Relaxed structures: Cmcm YGe(001) on Fm-3m TiC(100)

4 cells of YGe(001) on 10 of TiC(100), with [100] along [001]; the film is strained by +1.2% and +1.2% in the plane and −0.6% along its normal. The learned potential PET-MAD placed the film on the substrate, for up to three pairs of terminations. DFT then relaxed up to 6 Å on each side of the interface, with the rest of the substrate held and the rest of the film rigid, and the same atoms of each slab alone.

The strained slab of Cmcm YGe(001) alone (24 Ge and 24 Y atoms), relaxed in r2SCAN+rVV10:
48
Lattice="3.0589 3.0589 0 -15.2945 15.2945 0 0 0 23.04" pbc="T T F"
Ge -1.041 4.042 6.488
Ge -3.335 9.395 6.488
Ge -8.688 11.689 6.488
Ge -10.982 17.042 6.488
Y 1.31 1.692 6.599
Y -0.985 7.045 6.599
Y -6.338 9.339 6.599
Y -8.632 14.692 6.599
Y 1.088 4.972 8.503
Ge -2.122 5.123 8.532
Y -4.265 7.266 8.503
Ge -4.416 10.476 8.532
Y -6.56 12.619 8.503
Ge -9.769 12.77 8.532
Y -11.913 14.913 8.503
Ge -12.063 18.123 8.532
Y 1.263 1.739 10.524
Ge -0.834 3.835 10.531
Y -1.032 7.091 10.524
Ge -3.128 9.188 10.531
Y -6.385 9.386 10.524
Ge -8.481 11.482 10.531
Y -8.679 14.739 10.524
Ge -10.775 16.835 10.531
Y 1.075 4.984 12.492
Ge -2.161 5.162 12.483
Y -4.278 7.278 12.492
Ge -4.455 10.515 12.483
Y -6.572 12.631 12.492
Ge -9.808 12.809 12.483
Y -11.925 14.926 12.492
Ge -12.102 18.162 12.483
Y 1.269 1.73 14.513
Ge -0.853 3.855 14.48
Y -1.025 7.083 14.513
Ge -3.147 9.208 14.48
Y -6.378 9.377 14.513
Ge -8.5 11.502 14.48
Y -8.672 14.73 14.513
Ge -10.794 16.855 14.48
Y 1.035 5.027 16.428
Y -4.319 7.321 16.428
Y -6.613 12.674 16.428
Y -11.966 14.969 16.428
Ge -1.975 4.972 16.5
Ge -4.269 10.325 16.5
Ge -9.623 12.619 16.5
Ge -11.917 17.972 16.5
